Relaxed structures: Cr(110) on Ta-ended Ta2AlC(0001) (211 MAX structure)

The metal film is strained to fit the substrate, and the learned potential PET-MAD placed it. DFT then relaxed the substrate's upper half and the film's two nearest planes, with the rest of the film rigid.

The substrate's slab alone (20 Al, 20 C and 40 Ta atoms), relaxed in r2SCAN+rVV10:
80
Lattice="0 5.3151 0 -15.3433 0 0 0 0 30.8076" pbc="T T F"
Al -12.277 1.773 5.5
Al -9.209 1.773 5.5
Al -6.14 1.773 5.5
Al -3.071 1.773 5.5
Al -0.003 1.773 5.5
Al -13.812 4.431 5.5
Al -10.743 4.431 5.5
Al -7.674 4.431 5.5
Al -4.606 4.431 5.5
Al -1.537 4.431 5.5
Ta -13.815 0.889 7.719
Ta -10.746 0.889 7.719
Ta -7.677 0.889 7.719
Ta -4.609 0.889 7.719
Ta -1.54 0.889 7.719
Ta -12.28 3.547 7.719
Ta -9.212 3.547 7.719
Ta -6.143 3.547 7.719
Ta -3.074 3.547 7.719
Ta -0.006 3.547 7.719
C -12.278 0.002 8.976
C -9.209 0.002 8.976
C -6.14 0.002 8.976
C -3.072 0.002 8.976
C -0.003 0.002 8.976
C -13.812 2.659 8.976
C -10.743 2.659 8.976
C -7.675 2.659 8.976
C -4.606 2.659 8.976
C -1.537 2.659 8.976
Ta -12.275 1.772 10.237
Ta -9.206 1.772 10.237
Ta -6.137 1.772 10.237
Ta -3.069 1.772 10.237
Ta 0 1.772 10.237
Ta -13.809 4.429 10.237
Ta -10.74 4.429 10.237
Ta -7.672 4.429 10.237
Ta -4.603 4.429 10.237
Ta -1.534 4.429 10.237
Al -13.809 0.886 12.456
Al -10.74 0.886 12.456
Al -7.672 0.886 12.456
Al -4.603 0.886 12.456
Al -1.534 0.886 12.456
Al -12.275 3.543 12.456
Al -9.206 3.543 12.456
Al -6.137 3.543 12.456
Al -3.069 3.543 12.456
Al 0 3.543 12.456
Ta -15.342 1.771 14.699
Ta -12.273 1.771 14.699
Ta -9.204 1.771 14.699
Ta -6.135 1.771 14.699
Ta -3.067 1.771 14.699
Ta -13.807 4.429 14.699
Ta -10.739 4.429 14.699
Ta -7.67 4.429 14.699
Ta -4.601 4.429 14.699
Ta -1.532 4.429 14.699
C -13.807 2.657 15.964
C -10.738 2.657 15.964
C -7.67 2.657 15.964
C -4.601 2.657 15.964
C -1.532 2.657 15.964
C -15.341 5.314 15.964
C -12.273 5.314 15.964
C -9.204 5.314 15.964
C -6.135 5.314 15.964
C -3.067 5.314 15.964
Ta -13.806 0.885 17.164
Ta -10.738 0.885 17.164
Ta -7.669 0.885 17.164
Ta -4.6 0.885 17.164
Ta -1.532 0.885 17.164
Ta -15.341 3.542 17.164
Ta -12.272 3.542 17.164
Ta -9.203 3.542 17.164
Ta -6.135 3.542 17.164
Ta -3.066 3.542 17.164

The strained film alone (48 Cr atoms), relaxed in r2SCAN+rVV10:
48
Lattice="0 5.3151 0 -15.3433 0 0 0 0 30.8076" pbc="T T F"
Cr -15.044 0.021 19.418
Cr -7.372 0.021 19.418
Cr -9.93 0.907 19.418
Cr -2.258 0.907 19.418
Cr -12.487 1.793 19.418
Cr -4.815 1.793 19.418
Cr -15.044 2.679 19.418
Cr -7.373 2.679 19.418
Cr -9.93 3.564 19.418
Cr -2.258 3.564 19.418
Cr -12.487 4.45 19.418
Cr -4.815 4.45 19.418
Cr -11.209 0.021 21.456
Cr -3.537 0.021 21.456
Cr -13.766 0.907 21.456
Cr -6.094 0.907 21.456
Cr -8.651 1.793 21.456
Cr -0.98 1.793 21.456
Cr -11.209 2.679 21.456
Cr -3.537 2.679 21.456
Cr -13.766 3.565 21.456
Cr -6.094 3.565 21.456
Cr -8.651 4.45 21.456
Cr -0.98 4.45 21.456
Cr -15.044 0.021 23.511
Cr -7.373 0.021 23.511
Cr -9.93 0.907 23.511
Cr -2.258 0.907 23.511
Cr -12.487 1.793 23.511
Cr -4.816 1.793 23.511
Cr -15.045 2.679 23.511
Cr -7.373 2.679 23.511
Cr -9.93 3.564 23.511
Cr -2.258 3.564 23.511
Cr -12.487 4.45 23.511
Cr -4.816 4.45 23.511
Cr -11.209 0.021 25.593
Cr -3.537 0.021 25.593
Cr -13.766 0.907 25.593
Cr -6.094 0.907 25.593
Cr -8.651 1.793 25.593
Cr -0.98 1.793 25.593
Cr -11.209 2.679 25.593
Cr -3.537 2.679 25.593
Cr -13.766 3.564 25.593
Cr -6.094 3.564 25.593
Cr -8.651 4.45 25.593
Cr -0.98 4.45 25.593
